Relaxed structures: P4/nmm NdOBr(001) on Fm-3m CaS(100)

1 cell of NdOBr(001) on 1 of CaS(100), with [010] along [011]; the film is strained by −0.7% and −0.7% in the plane and +1.5% along its normal. The learned potential PET-MAD placed the film on the substrate, for up to three pairs of terminations. DFT then relaxed up to 6 Å on each side of the interface, with the rest of the substrate held and the rest of the film rigid, and the same atoms of each slab alone.

The interface (6 Br, 7 Ca, 6 Nd, 6 O and 7 S atoms), relaxed in r2SCAN+rVV10:
32
Lattice="4.0193 0 0 0 4.0193 0 0 0 56" pbc="T T F"
S 2.013 2.008 7.486
Ca 0.003 4.017 7.567
Ca 2.012 2.009 10.326
S 0.001 4.019 10.361
Ca 0 0 13.184
S 2.01 2.01 13.184
S 0 0 16.026
Ca 2.01 2.01 16.026
Ca 0 0 18.868
S 2.01 2.01 18.868
S 4.018 0.001 21.698
Ca 2.008 2.011 21.727
Ca 4.017 0.002 24.478
S 2.007 2.012 24.604
Br 4.012 0.007 27.491
Nd 2.002 2.017 29.009
O 2.002 0.007 30.206
O 4.011 2.017 30.206
Nd 4.011 0.007 31.397
Br 2.002 2.016 32.932
Br 4.011 0.007 35.091
Nd 2.002 2.016 36.623
O 2.002 0.006 37.817
O 4.011 2.017 37.816
Nd 4.011 0.007 39.01
Br 2.002 2.016 40.541
Br 4.011 0.007 42.701
Nd 2 2.017 44.249
O 2.005 0.01 45.503
O 4.016 2.02 45.501
Nd 4.01 0.009 46.751
Br 1.999 2.021 48.388

The strained slab of P4/nmm NdOBr(001) alone (6 Br, 6 Nd and 6 O atoms), relaxed in r2SCAN+rVV10:
18
Lattice="4.0193 0 0 0 4.0193 0 0 0 34.56" pbc="T T F"
Br 4.008 0.007 6.852
Nd 1.998 2.017 8.473
O 1.999 0.007 9.661
O 4.008 2.017 9.661
Nd 4.008 0.007 10.854
Br 1.998 2.016 12.396
Br 4.008 0.007 14.555
Nd 1.998 2.016 16.088
O 1.998 0.006 17.281
O 4.008 2.017 17.28
Nd 4.008 0.007 18.474
Br 1.998 2.016 20.006
Br 4.008 0.007 22.165
Nd 1.997 2.017 23.714
O 2.002 0.01 24.967
O 4.013 2.02 24.965
Nd 4.007 0.009 26.216
Br 1.996 2.021 27.852
